Relaxed structures from a DFT study of the etch step (*O)2Si(OH)2 + H2O(g) → (*O)Si(OH)3 + *OH (H2O breaking the Si-O back bond) on α-quartz SiO2(0001) with 9.7 geminal silanols per nm²

They can include metastable forms and reference structures, such as a clean host or a free molecule. Learned potentials proposed many of the starting structures, and made any amorphous part.

A slab (H30O85Si35), relaxed in r2SCAN+rVV10 with the first 56 atoms held:
150
Lattice="12.8783 0 0 -6.4392 11.153 0 0 0 25" pbc="T T F"
O 4.898 0.035 6
H 0.004 0.703 6.009
O 0.299 1.628 6
H 8.283 2.296 6.009
O 8.578 3.221 6
H 3.683 3.89 6.009
O 3.978 4.815 6
H -0.916 5.483 6.009
O -0.621 6.408 6
H 7.363 7.076 6.009
O 7.658 8.001 6
H 2.764 8.669 6.009
O 3.058 9.595 6
H -1.836 10.263 6.009
H 6.634 0.006 6.192
H 2.035 1.599 6.192
H 10.314 3.192 6.192
H 5.714 4.786 6.192
H 1.115 6.379 6.192
H -3.484 7.972 6.192
H 4.794 9.565 6.192
O 7.541 0.274 6.441
O 2.942 1.867 6.441
O -1.658 3.46 6.441
O 6.621 5.053 6.441
O 2.022 6.647 6.441
O -2.578 8.24 6.441
O 5.701 9.833 6.441
Si 4.106 0.968 7.098
Si -0.493 2.562 7.098
Si 7.786 4.155 7.098
Si 3.187 5.748 7.098
Si -1.413 7.341 7.098
Si 6.866 8.935 7.098
Si 2.267 10.528 7.098
O 9.677 0.513 7.697
O 5.077 2.107 7.697
O 0.478 3.7 7.697
O 8.757 5.293 7.697
O 4.157 6.887 7.697
O -0.442 8.48 7.697
O -5.042 10.073 7.697
O -0.869 1.538 8.291
O 7.41 3.131 8.291
O 2.81 4.724 8.291
O -1.789 6.317 8.291
O 6.49 7.911 8.291
O 1.891 9.504 8.291
O -2.709 11.097 8.291
Si 10.744 0.739 8.89
Si 6.144 2.333 8.89
Si 1.545 3.926 8.89
Si -3.054 5.519 8.89
Si 5.225 7.113 8.89
Si 0.625 8.706 8.89
Si -3.974 10.299 8.89
O 6.608 0.911 9.49
O 2.039 2.529 9.534
O 10.295 4.102 9.49
O 5.71 5.704 9.503
O 1.116 7.29 9.474
O -3.49 8.886 9.486
O 4.778 10.465 9.462
O 10.062 1.574 10.094
O 5.474 3.171 10.096
O 0.859 4.771 10.085
O 9.144 6.369 10.096
O 4.487 7.935 10.064
O -0.052 9.537 10.1
O -4.668 11.146 10.071
Si 1.742 1.463 10.722
Si 10.015 3.068 10.699
Si 5.431 4.662 10.706
Si 0.842 6.263 10.688
Si -3.776 7.867 10.707
Si 4.437 9.43 10.654
Si -0.121 11.032 10.699
O 0.269 1.699 11.347
O 2.968 9.694 11.272
O 4.856 0.071 11.354
O 8.563 3.288 11.368
O 3.973 4.861 11.372
O -0.607 6.493 11.358
O 7.658 8.128 11.382
O -1.739 3.303 11.836
O 6.56 4.891 11.843
O 1.983 6.498 11.811
O -2.627 8.09 11.826
O 5.516 9.617 11.824
O 7.427 0.134 11.855
O 2.843 1.633 11.902
Si 2.331 10.613 12.437
Si 4.158 0.941 12.525
Si -0.43 2.615 12.474
Si 7.858 4.202 12.501
Si 3.276 5.808 12.481
Si -1.315 7.422 12.472
Si 6.889 9.066 12.461
O -5.025 10.291 12.84
O 9.831 0.561 12.944
O 5.205 2.073 13.021
O 0.622 3.729 12.978
O 8.914 5.291 13.043
O 4.357 6.887 12.988
O -0.252 8.515 13.007
H -5.196 10.762 13.671
O 3.85 0.022 13.814
O -0.855 1.759 13.78
O 7.404 3.318 13.778
O 2.805 4.969 13.783
O -1.748 6.566 13.772
O 6.494 8.234 13.795
O 1.956 9.744 13.75
Si 10.738 0.892 14.255
Si 6.123 2.477 14.288
Si 1.539 4.09 14.261
Si -3.029 5.727 14.294
Si 5.273 7.286 14.269
Si 0.739 8.813 14.255
O 1.479 7.531 14.902
O 2.254 2.828 14.984
O 6.053 6.056 14.976
O 4.932 10.777 15.01
H 6.568 0.291 15.051
O 6.757 1.247 15.142
O -2.331 4.504 15.091
H 1.046 6.677 15.115
H 4.524 9.898 15.129
O 9.845 1.868 15.226
H 10.17 3.605 15.189
H 5.644 5.189 15.17
H 8.023 6.59 15.244
O -3.896 6.751 15.229
H 8.898 1.67 15.287
H 1.77 2.04 15.271
O 5.253 3.458 15.266
H -0.335 4.825 15.267
O 0.625 4.993 15.276
H 3.367 7.897 15.263
O 4.312 8.133 15.288
Si -3.103 10.852 15.308
O 1.738 0.101 15.355
H 4.315 3.227 15.368
H -3.291 8.509 15.416
O -0.079 9.704 15.355
H -0.968 9.376 15.598
O -2.801 9.307 15.696
H -5.323 10.801 15.933
O 4.054 0.653 16.398
H 5.011 0.749 16.426

A slab (H30O85Si35), relaxed in r2SCAN+rVV10 with the first 56 atoms held:
150
Lattice="12.8783 0 0 -6.4392 11.153 0 0 0 25" pbc="T T F"
O 4.898 0.035 6
H 0.004 0.703 6.009
O 0.299 1.628 6
H 8.283 2.296 6.009
O 8.578 3.222 6
H 3.683 3.89 6.009
O 3.978 4.815 6
H -0.916 5.483 6.009
O -0.621 6.408 6
H 7.363 7.076 6.009
O 7.658 8.001 6
H 2.764 8.669 6.009
O 3.058 9.595 6
H -1.836 10.263 6.009
H 6.634 0.006 6.192
H 2.035 1.599 6.192
H 10.314 3.192 6.192
H 5.714 4.786 6.192
H 1.115 6.379 6.192
H -3.484 7.972 6.192
H 4.794 9.565 6.192
O 7.541 0.274 6.441
O 2.942 1.867 6.441
O -1.658 3.46 6.441
O 6.621 5.054 6.441
O 2.022 6.647 6.441
O -2.578 8.24 6.441
O 5.701 9.833 6.441
Si 4.106 0.968 7.098
Si -0.493 2.562 7.098
Si 7.786 4.155 7.098
Si 3.186 5.748 7.098
Si -1.413 7.342 7.098
Si 6.866 8.935 7.098
Si 2.267 10.528 7.098
O 9.677 0.514 7.697
O 5.077 2.107 7.697
O 0.478 3.7 7.697
O 8.757 5.293 7.697
O 4.157 6.887 7.697
O -0.442 8.48 7.697
O -5.042 10.073 7.697
O -0.869 1.538 8.291
O 7.41 3.131 8.291
O 2.81 4.724 8.291
O -1.789 6.317 8.291
O 6.49 7.911 8.291
O 1.891 9.504 8.291
O -2.709 11.097 8.291
Si 10.744 0.739 8.89
Si 6.144 2.333 8.89
Si 1.545 3.926 8.89
Si -3.054 5.519 8.89
Si 5.224 7.113 8.89
Si 0.625 8.706 8.89
Si -3.974 10.299 8.89
O 6.631 0.911 9.47
O 2.041 2.524 9.52
O 10.3 4.103 9.489
O 5.7 5.697 9.495
O 1.112 7.292 9.483
O -3.496 8.883 9.49
O 4.78 10.468 9.472
O 10.058 1.577 10.089
O 5.474 3.161 10.104
O 0.85 4.77 10.083
O 9.148 6.364 10.1
O 4.492 7.935 10.067
O -0.057 9.541 10.095
O -4.647 11.14 10.093
Si 1.743 1.474 10.717
Si 10.015 3.069 10.699
Si 5.42 4.659 10.701
Si 0.829 6.26 10.694
Si -3.778 7.858 10.707
Si 4.431 9.429 10.66
Si -0.103 11.041 10.684
O 4.871 0.119 11.319
O 0.272 1.699 11.338
O 2.961 9.685 11.273
O 8.56 3.297 11.359
O 3.958 4.845 11.361
O -0.621 6.51 11.362
O 7.655 8.109 11.386
O 7.433 0.135 11.845
O -1.736 3.297 11.834
O 6.55 4.897 11.832
O 1.966 6.473 11.824
O -2.643 8.106 11.84
O 5.51 9.607 11.835
O 2.855 1.655 11.888
Si 2.327 10.606 12.444
Si 4.163 0.945 12.51
Si -0.431 2.604 12.477
Si 7.848 4.208 12.491
Si 3.259 5.776 12.486
Si -1.326 7.428 12.489
Si 6.858 9.014 12.473
O 9.838 0.55 12.93
H -4.185 10.259 12.9
O 0.628 3.71 12.982
O 8.899 5.305 13.031
O 4.339 6.854 12.993
O -0.278 8.526 13.035
O -5.149 10.281 12.956
O 5.18 2.008 13.153
O 1.952 9.729 13.748
O -2.723 11.036 13.66
O -0.858 1.751 13.778
O 7.394 3.328 13.763
O 2.811 4.923 13.786
O -1.767 6.557 13.775
O 6.48 8.152 13.784
Si 10.748 0.862 14.246
Si 6.191 2.427 14.35
Si 1.544 4.049 14.274
Si -3.042 5.704 14.292
Si 5.254 7.225 14.283
Si 0.738 8.807 14.274
O 1.496 7.504 14.863
O 4.981 10.731 14.938
O 7.011 1.208 15.034
O 2.248 2.788 15.001
O 6.037 5.992 14.979
H -5.408 10.916 14.986
O -2.342 4.463 15.058
H 1.056 6.662 15.105
H 4.555 9.876 15.132
O 9.844 1.799 15.241
H 10.155 3.568 15.172
H 5.643 5.127 15.204
Si -3.162 10.808 15.215
H 6.594 0.375 15.32
H 8.892 1.587 15.265
H 1.785 1.974 15.268
H -0.324 4.792 15.276
O 0.635 4.963 15.286
H 8.012 6.536 15.273
O 8.97 6.704 15.257
H 3.356 7.864 15.259
O 4.307 8.075 15.307
O 5.335 3.374 15.376
O -0.053 9.655 15.419
O 1.751 0.125 15.526
H 4.401 3.127 15.459
H -3.348 8.472 15.477
O -2.814 9.278 15.621
H -0.96 9.362 15.623
O 4.267 0.63 16.059
H 4.203 0.652 17.015
